Relaxed surfaces of CsN9Zr5Y3 (P3m1)

Miller indices refer to the conventional cell with roughly a = 3.3 Å, c = 26.1 Å. A slab's termination, or an adsorbate's site, needn't be the most stable one. Unless it was free, the lattice is the bulk crystal's, which may come from another functional.

A (01-16) slab (5 Cs, 45 N, 15 Y and 25 Zr atoms), relaxed in r2SCAN+rVV10 with the first 36 atoms held:
90
Lattice="3.3247 0 0 0 31.3052 0 0 0 28.2993" pbc="T T F"
N 1.662 2.602 12.55
Zr 0 3.924 12.826
N 1.662 5.658 12.829
Zr 0 7.281 12.906
N 1.662 8.839 13.026
Y 0 10.604 13.009
N 1.662 12.368 12.992
Cs 0 0.007 13.116
Zr 0 13.946 13.099
N 1.662 15.531 13.201
Y 0 17.292 13.186
N 1.662 19.046 13.177
Zr 0 20.628 13.281
N 1.662 22.225 13.375
Y 0 23.989 13.359
N 1.662 25.69 13.384
Zr 0 27.414 13.394
N 1.662 28.737 13.669
N 0 4.191 14.951
Zr 1.662 5.513 15.227
N 0 7.247 15.23
Zr 1.662 8.87 15.307
N 0 10.428 15.427
Y 1.662 12.193 15.41
N 0 13.957 15.394
Cs 1.662 1.596 15.517
Zr 1.662 15.535 15.5
N 0 17.12 15.603
Y 1.662 18.881 15.588
N 0 20.635 15.578
Zr 1.662 22.217 15.682
N 0 23.814 15.776
Y 1.662 25.578 15.76
N 0 27.279 15.785
Zr 1.662 29.003 15.795
N 0 30.326 16.071
Cs 0 27.419 7.599
Y 0 7.449 8.123
N 1.662 9.381 8.267
N 1.662 6.117 8.408
N 1.662 12.411 8.408
Y 0 14.13 8.399
N 1.662 15.903 8.432
Zr 0 10.826 8.46
Zr 0 17.433 8.648
N 1.662 18.992 8.596
Y 0 20.731 8.566
N 1.662 22.443 8.645
N 1.662 25.427 8.814
Zr 0 24.04 8.857
Cs 1.662 29.899 10.131
N 0 1.109 10.264
Zr 1.662 5.604 10.335
Zr 1.662 2.321 10.498
N 0 4.178 10.558
Y 1.662 9.001 10.613
N 0 10.782 10.578
N 0 7.325 10.663
Zr 1.662 12.406 10.727
N 0 13.964 10.753
Y 1.662 15.671 10.832
N 0 17.44 10.755
Zr 1.662 19.049 10.92
N 0 20.602 10.916
N 0 24.078 10.936
Y 1.662 22.301 11.028
Zr 1.662 25.881 10.976
N 0 27.143 11.211
N 1.662 5.736 17.331
Zr 0 6.963 17.615
N 1.662 8.782 17.583
Zr 0 10.476 17.647
Zr 0 17.154 17.747
N 1.662 12.039 17.827
N 1.662 15.621 17.765
Y 0 13.901 17.887
N 1.662 18.708 17.948
Zr 0 23.804 17.926
Y 0 20.479 17.967
N 1.662 22.222 17.975
N 1.662 25.288 18.103
N 1.662 28.751 18.126
Zr 0 30.626 18.131
Y 0 27.227 18.167
N 1.662 0.522 18.381
Cs 0 3.169 18.759
N 0 7.433 19.681
Zr 1.662 8.646 19.723
N 0 10.409 19.961
Zr 1.662 11.773 19.955

A (01-16) slab (5 Cs, 45 N, 15 Y and 25 Zr atoms), relaxed in r2SCAN+rVV10 with the first 36 atoms held:
90
Lattice="3.3247 0 0 0 31.3052 0 0 0 28.3064" pbc="T T F"
N 1.662 30.73 12.261
Zr 0 0.746 12.537
N 1.662 2.481 12.54
Zr 0 4.104 12.617
N 1.662 5.661 12.738
Y 0 7.426 12.72
N 1.662 9.19 12.704
Zr 0 10.768 12.81
Cs 0 28.135 12.827
N 1.662 12.353 12.913
Y 0 14.115 12.898
N 1.662 15.868 12.888
Zr 0 17.45 12.992
N 1.662 19.047 13.086
Y 0 20.811 13.07
N 1.662 22.512 13.096
Zr 0 24.236 13.106
N 1.662 25.559 13.381
N 0 1.013 14.662
Zr 1.662 2.335 14.938
N 0 4.069 14.942
Zr 1.662 5.693 15.018
N 0 7.25 15.139
Y 1.662 9.015 15.121
N 0 10.779 15.105
Zr 1.662 12.357 15.212
Cs 1.662 29.724 15.228
N 0 13.942 15.314
Y 1.662 15.703 15.299
N 0 17.457 15.29
Zr 1.662 19.039 15.394
N 0 20.636 15.487
Y 1.662 22.4 15.471
N 0 24.101 15.497
Zr 1.662 25.825 15.507
N 0 27.148 15.782
N 1.662 15.859 8.308
Y 0 17.685 8.288
N 1.662 19.299 8.346
Zr 0 14.456 8.364
Zr 0 21.022 8.548
N 1.662 22.262 8.625
Cs 1.662 26.435 9.667
N 0 29.277 9.942
Zr 1.662 30.436 10.195
N 0 1.101 10.255
Y 1.662 5.843 10.344
Zr 1.662 2.522 10.395
N 0 4.103 10.353
N 0 7.606 10.351
Y 1.662 12.387 10.428
N 0 10.683 10.546
N 0 14.258 10.453
Zr 1.662 9.146 10.559
Zr 1.662 15.886 10.636
N 0 17.476 10.654
Y 1.662 19.175 10.708
N 0 20.92 10.67
Zr 1.662 22.738 10.688
N 0 23.987 10.986
N 1.662 2.587 17.099
Zr 0 3.849 17.343
N 1.662 5.65 17.335
Zr 0 7.297 17.346
N 1.662 8.875 17.52
Y 0 10.634 17.475
N 1.662 12.342 17.556
Zr 0 13.893 17.582
N 1.662 15.532 17.73
Y 0 17.335 17.691
N 1.662 19.021 17.682
N 1.662 22.22 17.798
N 1.662 25.62 17.841
Zr 0 27.417 17.831
Y 0 24.065 17.895
Zr 0 20.734 18
N 1.662 28.658 18.075
Cs 0 31.09 18.275
N 0 4.28 19.497
Zr 1.662 5.673 19.456
Zr 1.662 8.849 19.644
N 0 7.277 19.655
Zr 1.662 15.487 19.845
N 0 10.39 19.872
Y 1.662 12.161 19.909
N 0 13.897 19.891
N 0 20.215 19.927
N 0 16.927 20.032
Y 1.662 18.877 20.189
Cs 1.662 2.297 20.711
